Relaxed surfaces of Ge30Sb7 (P2/m)

Miller indices refer to the conventional cell with roughly a = 8.1 Å, b = 8.2 Å, c = 28.3 Å, beta = 90.1°. A slab's termination, or an adsorbate's site, needn't be the most stable one. Unless it was free, the lattice is the bulk crystal's, which may come from another functional.

A (001) slab (60 Ge and 14 Sb atoms), relaxed in r2SCAN+rVV10:
74
Lattice="8.0345 0 0 0 8.0904 0 0 0 41.2296" pbc="T T F"
Ge 5.622 0 6.803
Ge 7.876 0 7.752
Sb 5.037 2.293 8.233
Sb 5.037 5.797 8.233
Sb 0.997 2.323 8.286
Sb 0.997 5.767 8.286
Ge 3.04 1.913 9.963
Ge 6.982 2.117 9.997
Ge 6.982 5.973 9.997
Ge 3.04 6.177 9.963
Ge 3.049 4.045 11.267
Ge 2.678 0 11.544
Ge 7.053 4.045 11.501
Sb 7.333 0 11.578
Ge 4.898 0 12.748
Ge 1.095 4.045 12.782
Ge 4.988 4.045 12.829
Sb 1.057 1.705 14.052
Sb 1.057 6.385 14.052
Ge 5.02 1.994 14.218
Ge 5.02 6.096 14.218
Ge 3.082 2.025 15.719
Ge 7.009 2.024 15.665
Ge 3.082 6.065 15.719
Ge 7.009 6.066 15.665
Ge 3.059 0 17.115
Ge 7.024 0 17.076
Ge 3.033 4.045 17.112
Ge 7.046 4.045 17.069
Ge 1.014 0 18.481
Ge 5.052 0 18.538
Ge 1.008 4.045 18.496
Ge 5.053 4.045 18.508
Ge 1.014 2.019 19.893
Ge 5.052 2.029 19.924
Ge 1.014 6.071 19.893
Ge 5.052 6.061 19.924
Ge 3.022 2.029 21.305
Ge 7.061 2.019 21.336
Ge 3.022 6.061 21.305
Ge 7.061 6.071 21.336
Ge 3.023 0 22.692
Ge 7.061 0 22.749
Ge 3.021 4.045 22.721
Ge 7.066 4.045 22.733
Ge 5.016 0 24.114
Ge 5.042 4.045 24.117
Ge 1.05 0 24.153
Ge 1.029 4.045 24.16
Ge 4.992 2.025 25.511
Ge 4.992 6.065 25.511
Ge 1.066 2.024 25.564
Ge 1.066 6.066 25.564
Ge 3.055 1.994 27.011
Ge 3.055 6.096 27.011
Sb 7.017 1.705 27.178
Sb 7.017 6.385 27.178
Ge 3.086 4.045 28.4
Ge 6.979 4.045 28.447
Ge 3.176 0 28.482
Sb 0.741 0 29.651
Ge 5.396 0 29.685
Ge 1.021 4.045 29.729
Ge 5.025 4.045 29.962
Ge 1.092 2.117 31.233
Ge 1.092 5.973 31.233
Ge 5.034 1.913 31.266
Ge 5.034 6.177 31.266
Sb 7.077 2.323 32.944
Sb 7.077 5.767 32.944
Sb 3.038 2.293 32.996
Sb 3.038 5.797 32.996
Ge 0.198 0 33.478
Ge 2.452 0 34.427
